Relaxed point defects in Al2Te3 (Cc)

Each is one defect in a periodic cell, named by the atoms that it adds and removes. Nearby atoms may have rearranged, and its site needn't be the most stable one. Unless it was free, the lattice is the bulk crystal's, which may come from another functional.

Al in place of one Te atom (Al21Te29, charge -4, atomic moments summing to 0.2 μB), loosely relaxed in r2SCAN+rVV10:
50
Lattice="-9.5806 0 6.8583 -8.5826 -6.3639 -6.8637 8.5826 -6.3639 6.8637" pbc="T T T"
Te -8.318 -5.347 -4.181
Al -9.681 -7.451 -3.46
Te -9.49 -7.314 -0.856
Te -13.159 -5.355 -0.928
Te -6.075 -5.311 -0.867
Te -6.029 -9.469 -0.807
Te -2.211 -7.405 -0.795
Te -2.355 -3.144 -0.828
Al -10.62 -4.631 -0.43
Al -7.647 -3.162 -0.396
Al -3.711 -5.325 -0.007
Al -0.022 -11.675 0.094
Al -3.477 -9.58 0.078
Te -14.385 -7.473 2.447
Te -3.467 -1.14 2.418
Te 0.098 -7.608 2.528
Te -7.151 -7.453 2.487
Te -10.6 -5.436 2.456
Te -7.086 -3.27 2.522
Te -10.728 -9.656 2.629
Te -3.314 -5.397 2.646
Te 0.127 -3.351 2.637
Te -3.359 -9.639 2.69
Al -4.742 -7.548 3.349
Al -8.182 -9.587 3.442
Al 2.431 -7.452 3.438
Al -12.008 -7.424 3.406
Al -11.803 -3.337 3.356
Al -4.617 -3.2 3.41
Al 2.681 -3.203 3.406
Al -0.767 -9.462 4.358
Te -8.329 -5.33 5.839
Te 6.234 -5.288 5.885
Te -4.514 -7.391 6.04
Te 2.815 -7.442 6.046
Te -1.05 -5.432 6.016
Te -8.272 -9.499 6.102
Te -4.616 -3.128 6.077
Te -8.135 -1.028 6.073
Al -1.442 -8.544 6.724
Al -5.683 -9.66 6.846
Al 1.39 -5.388 6.816
Al -5.974 -5.294 6.799
Al -9.393 -3.236 6.837
Al -2.019 -3.162 6.806
Te -2.149 -7.474 9.379
Te -5.645 -5.39 9.446
Te -5.789 -9.642 9.514
Te 1.702 -5.395 9.484
Al 0.288 -7.516 10.268
